Relaxed surfaces of PtIn (C2/m)

Miller indices refer to the conventional cell with roughly a = 13.3 Å, b = 4.5 Å, c = 7.6 Å, beta = 125.0°. A slab's termination, or an adsorbate's site, needn't be the most stable one. Unless it was free, the lattice is the bulk crystal's, which may come from another functional.

A (31-3) slab with H added as an adsorbate (1 H, 20 In and 20 Pt atoms), relaxed in r2SCAN with the first 20 atoms held:
41
Lattice="9.3894 0 0 3.0083 9.0723 0 0 0 21.6815" pbc="T T F"
In 9.314 6.683 5.819
In 4.142 5.086 5.935
In 8.191 3.857 5.992
Pt 6.597 6.159 6.24
Pt 2.54 7.332 6.345
In 7.396 0.499 6.436
In 4.982 8.656 6.399
Pt 7.736 8.81 6.365
Pt 3.08 2.071 6.531
Pt 1.558 4.637 6.521
In 1.038 2.577 8.13
In 4.989 1.538 8.309
Pt 7.71 2.332 8.373
In 6.193 4.534 8.384
Pt 4.649 6.763 8.477
Pt 12.346 9.031 8.477
Pt 3.503 3.994 8.574
Pt 8.91 5.05 8.588
In 7.422 7.396 8.676
In 11.272 6.415 8.797
In 7.366 0.419 10.374
In 4.809 8.519 10.526
Pt 9.712 1.816 10.583
Pt 5.767 2.88 10.58
Pt 4.598 0.121 10.687
Pt 9.266 6.888 10.724
In 3.052 2.332 10.786
Pt 1.542 4.534 10.841
In 4.255 5.329 10.877
In 8.196 4.299 11.07
Pt 7.689 2.209 12.646
In 11.236 6.393 12.737
Pt 6.068 4.652 12.751
In 7.272 7.283 12.767
Pt 9.702 8.621 12.836
Pt 2.644 0.672 12.909
Pt 4.536 7.094 12.92
In 5.078 1.811 13.244
In 1.047 2.985 13.16
In 9.324 0.169 13.387
H 4.964 5.556 13.719

A (31-3) slab with H added as an adsorbate (1 H, 20 In and 20 Pt atoms), relaxed in r2SCAN with the first 20 atoms held:
41
Lattice="9.3894 0 0 3.0083 9.0723 0 0 0 21.6815" pbc="T T F"
In 9.314 6.683 5.819
In 4.142 5.086 5.935
In 8.191 3.857 5.992
Pt 6.597 6.159 6.24
Pt 2.54 7.332 6.345
In 7.396 0.499 6.436
In 4.982 8.656 6.399
Pt 7.736 8.81 6.365
Pt 3.08 2.071 6.531
Pt 1.558 4.637 6.521
In 1.038 2.577 8.13
In 4.989 1.538 8.309
Pt 7.71 2.332 8.373
In 6.193 4.534 8.384
Pt 4.649 6.763 8.477
Pt 12.346 9.031 8.477
Pt 3.503 3.994 8.574
Pt 8.91 5.05 8.588
In 7.422 7.396 8.676
In 11.272 6.415 8.797
In 7.369 0.45 10.427
In 4.849 8.534 10.501
Pt 9.72 1.802 10.598
Pt 5.746 2.866 10.606
Pt 4.602 0.11 10.702
Pt 9.336 6.953 10.686
In 3.047 2.323 10.794
Pt 1.516 4.51 10.803
In 4.254 5.318 10.876
In 8.193 4.355 11.053
Pt 7.688 2.283 12.626
Pt 6.151 4.783 12.673
In 11.235 6.368 12.71
Pt 4.496 7.128 12.809
In 7.234 7.295 12.82
Pt 2.635 0.728 12.955
Pt 9.64 8.56 12.97
In 5.085 1.809 13.226
In 1.035 3.033 13.197
In 9.314 0.203 13.27
H 9.667 8.696 14.547

A (31-3) slab with H added as an adsorbate (1 H, 20 In and 20 Pt atoms), relaxed in r2SCAN with the first 20 atoms held:
41
Lattice="9.3894 0 0 3.0083 9.0723 0 0 0 21.6815" pbc="T T F"
In 9.314 6.683 5.819
In 4.142 5.086 5.935
In 8.191 3.857 5.992
Pt 6.597 6.159 6.24
Pt 2.54 7.332 6.345
In 7.396 0.499 6.436
In 4.982 8.656 6.399
Pt 7.736 8.81 6.365
Pt 3.08 2.071 6.531
Pt 1.558 4.637 6.521
In 1.038 2.577 8.13
In 4.989 1.538 8.309
Pt 7.71 2.332 8.373
In 6.193 4.534 8.384
Pt 4.649 6.763 8.477
Pt 12.346 9.031 8.477
Pt 3.503 3.994 8.574
Pt 8.91 5.05 8.588
In 7.422 7.396 8.676
In 11.272 6.415 8.797
In 7.365 0.455 10.383
In 4.848 8.53 10.501
Pt 9.711 1.794 10.601
Pt 5.751 2.87 10.596
Pt 4.621 0.107 10.688
Pt 9.294 6.883 10.711
In 3.059 2.314 10.788
Pt 1.539 4.513 10.83
In 4.329 5.27 10.902
In 8.198 4.231 11.015
In 11.312 6.403 12.672
Pt 7.781 2.31 12.842
Pt 6.283 4.838 12.781
Pt 4.591 7.115 12.789
In 7.346 7.319 12.815
Pt 9.796 8.635 12.823
Pt 2.706 0.692 12.958
In 5.156 1.752 13.21
In 1.142 2.994 13.182
In 9.389 0.177 13.356
H 7.419 3.823 13.673

A (31-3) slab with S added as an adsorbate (20 In, 20 Pt and 1 S atoms), relaxed in r2SCAN with the first 20 atoms held:
41
Lattice="9.3894 0 0 3.0083 9.0723 0 0 0 21.6815" pbc="T T F"
In 9.314 6.683 5.819
In 4.142 5.086 5.935
In 8.191 3.857 5.992
Pt 6.597 6.159 6.24
Pt 2.54 7.332 6.345
In 7.396 0.499 6.436
In 4.982 8.656 6.399
Pt 7.736 8.81 6.365
Pt 3.08 2.071 6.531
Pt 1.558 4.637 6.521
In 1.038 2.577 8.13
In 4.989 1.538 8.309
Pt 7.71 2.332 8.373
In 6.193 4.534 8.384
Pt 4.649 6.763 8.477
Pt 12.346 9.031 8.477
Pt 3.503 3.994 8.574
Pt 8.91 5.05 8.588
In 7.422 7.396 8.676
In 11.272 6.415 8.797
In 7.372 0.425 10.372
Pt 9.749 1.781 10.584
Pt 5.805 2.853 10.582
In 4.801 8.47 10.572
Pt 4.589 0.104 10.675
In 3.073 2.315 10.77
Pt 1.549 4.508 10.82
Pt 9.265 6.874 10.758
In 4.32 5.272 10.911
In 8.194 4.292 11.061
Pt 7.824 2.217 12.682
In 11.312 6.402 12.66
Pt 6.114 4.46 12.817
Pt 4.589 7.045 12.915
In 7.458 7.541 12.904
Pt 9.88 8.661 12.868
Pt 2.728 0.742 12.958
In 5.188 1.807 13.239
In 1.119 3.018 13.169
In 0.072 0.165 13.384
S 6.168 6.051 14.441

A (31-3) slab with S added as an adsorbate (20 In, 20 Pt and 1 S atoms), relaxed in r2SCAN with the first 20 atoms held:
41
Lattice="9.3894 0 0 3.0083 9.0723 0 0 0 21.6815" pbc="T T F"
In 9.314 6.683 5.819
In 4.142 5.086 5.935
In 8.191 3.857 5.992
Pt 6.597 6.159 6.24
Pt 2.54 7.332 6.345
In 7.396 0.499 6.436
In 4.982 8.656 6.399
Pt 7.736 8.81 6.365
Pt 3.08 2.071 6.531
Pt 1.558 4.637 6.521
In 1.038 2.577 8.13
In 4.989 1.538 8.309
Pt 7.71 2.332 8.373
In 6.193 4.534 8.384
Pt 4.649 6.763 8.477
Pt 12.346 9.031 8.477
Pt 3.503 3.994 8.574
Pt 8.91 5.05 8.588
In 7.422 7.396 8.676
In 11.272 6.415 8.797
In 7.358 0.449 10.363
In 4.842 8.534 10.509
Pt 9.746 1.799 10.625
Pt 5.683 2.876 10.577
Pt 4.584 0.092 10.721
Pt 9.316 6.913 10.68
Pt 1.539 4.542 10.84
In 3.02 2.331 10.904
In 4.262 5.311 10.877
In 8.149 4.312 10.985
Pt 7.741 2.259 12.609
Pt 6.174 4.763 12.671
In 11.264 6.393 12.77
Pt 4.527 7.124 12.796
In 7.358 7.195 12.769
Pt 9.764 8.613 12.822
Pt 2.961 0.545 12.998
In 9.364 0.221 13.341
In 5.247 1.827 13.266
In 10.122 3.411 13.266
S 1.727 1.551 14.718

A (31-3) slab (20 In and 20 Pt atoms), relaxed in r2SCAN with the first 20 atoms held:
40
Lattice="9.3894 0 0 3.0083 9.0723 0 0 0 21.6815" pbc="T T F"
In 9.314 6.683 5.819
In 4.142 5.086 5.935
In 8.191 3.857 5.992
Pt 6.597 6.159 6.24
Pt 2.54 7.332 6.345
In 7.396 0.499 6.436
In 4.982 8.656 6.399
Pt 7.736 8.81 6.365
Pt 3.08 2.071 6.531
Pt 1.558 4.637 6.521
In 1.038 2.577 8.13
In 4.989 1.538 8.309
Pt 7.71 2.332 8.373
In 6.193 4.534 8.384
Pt 4.649 6.763 8.477
Pt 12.346 9.031 8.477
Pt 3.503 3.994 8.574
Pt 8.91 5.05 8.588
In 7.422 7.396 8.676
In 11.272 6.415 8.797
In 7.369 0.443 10.39
In 4.838 8.534 10.508
Pt 9.727 1.803 10.587
Pt 5.753 2.865 10.608
Pt 4.607 0.103 10.696
Pt 9.3 6.897 10.708
In 3.059 2.322 10.796
Pt 1.536 4.519 10.828
In 4.263 5.32 10.875
In 8.211 4.28 11.053
Pt 7.699 2.222 12.664
Pt 6.171 4.779 12.657
In 11.262 6.381 12.722
Pt 4.531 7.12 12.817
In 7.275 7.288 12.785
Pt 9.721 8.601 12.841
Pt 2.658 0.699 12.951
In 5.111 1.775 13.246
In 1.056 2.98 13.175
In 9.33 0.174 13.381
